Relaxed crystal structures

Pt5ZnAl2 (Pbam), relaxed in r2SCAN:
{"group": "Pbam", "cell": {"a": 5.432, "b": 10.736, "c": 3.965}, "sites": [["Zn", "2a", 0, 0, 0], ["Al", "4h", 0.3031, 0.1363, 0.5], ["Pt", "2c", 0, 0.5, 0], ["Pt", "4g", 0.0589, 0.239, 0], ["Pt", "4h", 0.2868, 0.388, 0.5]]}

Ca2Pt4Al3 (Cmce), relaxed in r2SCAN:
{"group": "Cmce", "cell": {"a": 5.673, "b": 15.238, "c": 7.398}, "sites": [["Ca", "8f", 0, 0.1038, 0.4084], ["Pt", "8e", 0.25, 0.4359, 0.25], ["Pt", "8f", 0, 0.1826, 0.0248], ["Al", "4a", 0, 0, 0], ["Al", "8e", 0.25, 0.2702, 0.25]]}

Pd4Pt5Al4 (I4/m), relaxed in r2SCAN:
{"group": "I4/m", "cell": {"a": 9.668, "c": 4.057}, "sites": [["Pd", "8h", 0.102, 0.3871, 0], ["Pt", "2a", 0, 0, 0], ["Pt", "8h", 0.3163, 0.5907, 0], ["Al", "8h", 0.1192, 0.7615, 0]]}

Pd4Pt5Al4 (I4/m), relaxed in r2SCAN:
{"group": "I4/m", "cell": {"a": 11.514, "c": 2.86}, "sites": [["Pd", "8h", 0.0901, 0.3834, 0], ["Pt", "2a", 0, 0, 0], ["Al", "8h", 0.2917, 0.5227, 0], ["Pt", "8h", 0.1563, 0.8035, 0]]}
